Relaxed structures from a DFT study of interstitial F in amorphous InGaZnO4

They can include metastable forms and reference structures, such as a clean host or a free molecule. Learned potentials proposed many of the starting structures, and made any amorphous part.

A periodic cell (FGa24In24O96Zn24, charge -1), relaxed in r2SCAN:
169
Lattice="12.747 0 0 0 12.747 0 0 0 12.747" pbc="T T T"
O 2.684 4.335 0.015
In 8.678 1.799 0.087
O 6.781 2.88 0.058
O 3.78 7.064 0.079
In 7.02 10.085 0.139
O 9.944 3.439 0.221
O 8.253 12.283 0.232
O 10.442 6.936 0.254
O 6.611 5.589 0.435
Zn 5.075 2.009 0.486
Ga 9.998 11.514 0.531
O 9.04 9.62 0.637
In 3.334 11.609 0.643
O 11.28 0.113 0.677
O 5.896 8.359 0.672
In 0.146 3.183 0.786
O 0.996 6.652 1.107
O 1.505 12.609 1.108
Zn 3.904 8.701 1.275
O 12.546 10.281 1.413
O 3.957 0.787 1.497
Zn 6.935 7.048 1.669
Zn 3.38 4.011 1.782
Zn 6.717 4.169 1.818
Zn 10.1 3.953 2.044
Ga 10.349 6.924 2.071
Zn 12.434 12.188 2.143
O 8.194 1.701 2.165
O 1.767 2.946 2.184
O 5.069 3.203 2.189
Ga 2.179 1.124 2.345
O 11.581 2.683 2.342
O 7.033 10.379 2.345
O 3.867 10.451 2.419
In 7.798 12.456 2.449
O 9.671 11.448 2.485
O 11.257 5.453 2.607
O 8.55 7.259 2.651
In 8.968 9.389 2.806
O 8.33 4.379 2.916
O 3.449 7.763 2.946
O 10.936 8.442 2.927
In 1.518 6.838 3.09
Ga 12.396 9.523 3.072
Zn 5.081 1.55 3.255
O 6.195 6.059 3.264
Ga 5.472 10.641 3.306
O 0.585 0.813 3.425
O 3.026 5.163 3.413
O 5.919 12.45 3.597
Ga 4.465 6.422 3.705
O 1.129 8.803 3.937
O 12.003 11.096 3.942
O 3.216 1.505 3.977
Ga 11.928 2.124 4.055
In 8.409 2.535 4.118
Zn 2.981 9.634 4.136
Ga 7.989 5.874 4.176
O 8.378 0.266 4.567
In 2.31 3.44 4.565
In 10.085 11.723 4.614
In 11.413 5.229 4.673
O 5.103 9.527 4.698
O 10.274 3.293 4.769
O 0.512 6.284 4.849
O 8.984 9.835 4.823
O 6.44 2.028 4.85
O 9.672 6.369 4.935
Zn 0.431 12.316 4.894
O 0.262 3.417 4.977
O 2.373 11.471 5.013
O 11.253 0.764 5.117
Ga 6.656 0.196 5.397
Ga 3.216 0.319 5.408
O 7.639 4.506 5.543
O 4.449 6.917 5.458
O 3.976 3.608 5.821
O 7.35 7.207 5.805
Zn 5.893 3.573 5.884
Ga 5.746 8.225 5.859
In 9.477 8.166 6.035
O 4.859 12.643 6.045
O 11.55 8.909 6.106
In 0.598 7.906 6.154
O 2.22 1.321 6.592
Zn 9.597 3.841 6.629
Zn 3.764 5.507 6.552
O 2.27 9.042 6.703
O 10.15 11.669 6.744
O 11.415 4.885 6.83
O 0.206 12.003 6.797
Zn 1.886 10.871 6.86
Ga 0.185 3.801 6.98
O 1.911 4.468 6.98
Ga 7.343 5.702 7.102
Zn 11.745 10.517 7.078
O 7.137 12.214 7.11
In 10.855 0.861 7.265
O 5.645 4.944 7.364
O 9.267 2.118 7.536
O 5.567 8.883 7.549
O 12.53 2.105 7.565
Ga 8.61 11.289 7.7
In 3.171 2.832 7.817
O 8.446 9.454 7.751
O 10.117 7.166 7.918
Ga 1.031 0.598 7.97
O 8.663 4.77 8.104
O 3.394 6.735 8.126
In 5.21 12.342 8.062
O 0.294 7.142 8.253
O 4.767 1.641 8.394
In 3.667 8.835 8.361
Ga 11.53 5.943 8.467
O 2.217 11.934 8.455
O 7.031 6.798 8.714
Zn 10.117 8.947 8.759
O 0.111 4.457 8.938
In 1.791 5.685 9.04
O 11.731 9.983 8.991
O 11.953 0.312 9.208
In 5.086 5.929 9.157
O 4.563 10.733 9.214
O 1.78 1.825 9.298
In 6.898 8.841 9.326
O 9.388 11.725 9.314
In 8.715 2.887 9.427
O 3.428 4.314 9.357
In 8.871 6.354 9.683
Zn 0.27 8.541 9.703
O 2.108 9.354 9.761
In 12.561 2.497 9.887
Ga 5.567 1.889 10.042
O 6.679 3.296 9.969
Ga 11.246 11.521 10.02
O 6.111 0.114 10.095
Ga 2.061 11.193 10.13
O 10.672 3.125 10.182
O 10.889 5.975 10.249
O 4.826 7.936 10.297
O 9.069 8.407 10.254
Zn 8.083 12.248 10.662
O 6.928 10.411 10.752
Ga 5.17 11.413 10.849
O 8.607 1.335 10.851
O 1.828 6.673 10.916
Zn 2.517 1.31 11.047
O 8.611 4.749 11.013
O 5.311 5.276 11.109
O 0.467 11.352 11.093
Zn 3.751 4.031 11.218
Zn 3.072 8.336 11.239
O 3.226 12.192 11.202
F 7.165 7.364 11.309
O 4.279 2.148 11.403
Ga 10.531 4.45 11.482
O 12.358 8.404 11.539
Ga 6.915 4.355 11.649
O 10.552 10.845 11.608
O 0.702 1.904 11.839
In 10.256 8.726 11.904
Ga 5.515 6.935 12.093
O 12.307 4.644 12.209
Zn 0.124 0.076 12.326
Zn 12.299 6.59 12.368
Zn 0.636 9.793 12.532
Ga 2.232 6.093 12.621
O 2.623 9.65 12.686
O 5.29 11.266 12.666

A periodic cell (FGa24In24O96Zn24, charge -1), relaxed in HSE06:
169
Lattice="12.747 0 0 0 12.747 0 0 0 12.747" pbc="T T T"
O 2.838 4.415 0.027
In 8.673 1.808 0.087
O 6.782 2.892 0.066
In 6.996 10.011 0.117
O 9.973 3.418 0.211
O 8.273 12.317 0.222
O 10.464 6.962 0.292
Zn 5.042 2.029 0.49
O 6.659 5.585 0.476
Ga 9.994 11.533 0.52
O 9.017 9.623 0.627
In 3.337 11.605 0.632
O 11.299 0.101 0.674
In 0.02 3.106 0.751
O 5.902 8.329 0.797
O 1.043 6.651 1.114
O 1.516 12.592 1.095
Zn 3.886 8.702 1.278
O 12.575 10.262 1.418
O 3.951 0.769 1.514
Zn 3.3 3.969 1.84
Zn 6.704 4.139 1.848
Zn 6.944 7.032 1.78
O 1.69 2.895 2.011
Zn 10.074 3.958 2.043
Ga 10.357 6.928 2.104
Zn 12.448 12.162 2.132
O 8.179 1.688 2.155
O 5.041 3.193 2.178
Ga 2.157 1.138 2.323
O 11.515 2.647 2.348
O 7.04 10.398 2.326
O 3.859 10.442 2.413
In 7.801 12.445 2.43
O 9.672 11.445 2.474
O 11.239 5.441 2.623
O 8.571 7.268 2.7
In 8.979 9.401 2.791
O 8.32 4.357 2.947
O 3.457 7.653 2.884
O 10.943 8.454 2.929
In 1.525 6.809 3.105
Ga 12.415 9.514 3.072
Zn 5.058 1.554 3.262
O 6.196 5.996 3.308
Ga 5.475 10.644 3.277
O 0.579 0.801 3.414
O 2.996 5.092 3.498
O 5.917 12.45 3.59
Ga 4.455 6.357 3.714
O 1.161 8.792 3.91
O 12.002 11.081 3.939
O 3.179 1.576 3.982
Ga 11.932 2.102 4.042
In 8.438 2.485 4.097
Zn 2.975 9.668 4.134
Ga 8.006 5.845 4.223
O 8.38 0.238 4.542
O 5.096 9.509 4.646
In 10.088 11.707 4.609
In 11.418 5.193 4.676
O 6.481 2.034 4.848
O 10.25 3.276 4.782
In 2.314 3.459 4.774
O 0.486 6.301 4.844
O 9.008 9.817 4.81
Zn 0.425 12.307 4.885
O 0.229 3.408 4.955
O 9.693 6.351 4.952
O 2.386 11.505 5.009
O 11.243 0.751 5.107
Ga 6.658 0.202 5.378
Ga 3.218 0.357 5.394
O 4.465 6.906 5.442
O 7.666 4.521 5.612
O 7.365 7.212 5.806
Ga 5.754 8.223 5.816
O 4.06 3.587 5.918
Zn 5.962 3.558 5.946
In 9.508 8.16 6.017
O 4.86 12.691 6.04
O 11.564 8.914 6.108
In 0.592 7.902 6.158
O 2.225 1.343 6.59
Zn 9.557 3.854 6.626
Zn 3.851 5.495 6.582
O 2.245 9.056 6.682
O 10.134 11.676 6.741
O 11.403 4.878 6.834
Zn 1.894 10.893 6.848
O 0.204 11.999 6.79
O 1.901 4.356 6.872
Ga 0.156 3.785 6.993
Ga 7.359 5.742 7.145
Zn 11.727 10.523 7.093
O 7.136 12.232 7.094
In 10.843 0.86 7.245
O 5.678 4.991 7.43
O 9.274 2.122 7.546
O 5.541 8.907 7.479
O 12.513 2.086 7.559
Ga 8.598 11.305 7.707
O 8.408 9.48 7.777
In 3.181 2.825 7.861
O 10.108 7.19 7.903
Ga 1.026 0.599 7.953
In 5.227 12.371 8.049
O 8.668 4.785 8.145
O 3.337 6.707 8.073
O 0.287 7.138 8.246
In 3.649 8.826 8.307
O 4.777 1.644 8.426
Ga 11.52 5.957 8.443
O 2.206 11.948 8.448
O 7.053 6.845 8.74
Zn 10.053 8.957 8.79
O 0.146 4.445 8.908
O 11.69 9.977 8.994
In 1.78 5.702 9.063
O 11.936 0.306 9.195
In 5.071 6.024 9.17
O 4.584 10.772 9.175
O 1.774 1.827 9.285
In 6.814 8.879 9.281
O 9.374 11.736 9.321
In 8.737 2.884 9.426
O 3.419 4.344 9.352
In 8.885 6.367 9.688
Zn 0.257 8.559 9.704
O 2.097 9.37 9.724
In 12.551 2.476 9.865
O 6.711 3.277 9.991
Ga 11.228 11.521 10.012
O 6.13 0.116 10.115
Ga 5.59 1.881 10.064
O 4.749 8.025 10.062
Ga 2.062 11.198 10.116
O 10.683 3.137 10.17
O 10.897 5.958 10.213
O 9.079 8.37 10.314
O 6.916 10.399 10.748
Zn 8.085 12.263 10.685
Ga 5.177 11.409 10.831
O 8.622 1.358 10.857
O 1.83 6.678 10.916
Zn 2.514 1.313 11.036
O 8.625 4.798 11.05
O 5.372 5.318 11.098
O 0.471 11.343 11.075
Zn 3.808 4.054 11.199
Zn 3.104 8.362 11.186
O 3.227 12.193 11.19
F 7.007 7.533 11.333
O 4.283 2.158 11.397
Ga 10.543 4.456 11.468
O 12.359 8.398 11.546
Ga 6.942 4.336 11.638
O 10.557 10.847 11.612
O 0.663 1.889 11.799
In 10.274 8.732 11.928
O 12.295 4.643 12.224
Zn 0.138 0.052 12.317
Ga 5.572 6.841 12.266
Zn 12.315 6.593 12.42
Zn 0.651 9.787 12.525
Ga 2.271 6.116 12.613
O 5.278 11.21 12.646
O 3.806 7.137 12.723
O 2.636 9.658 12.665
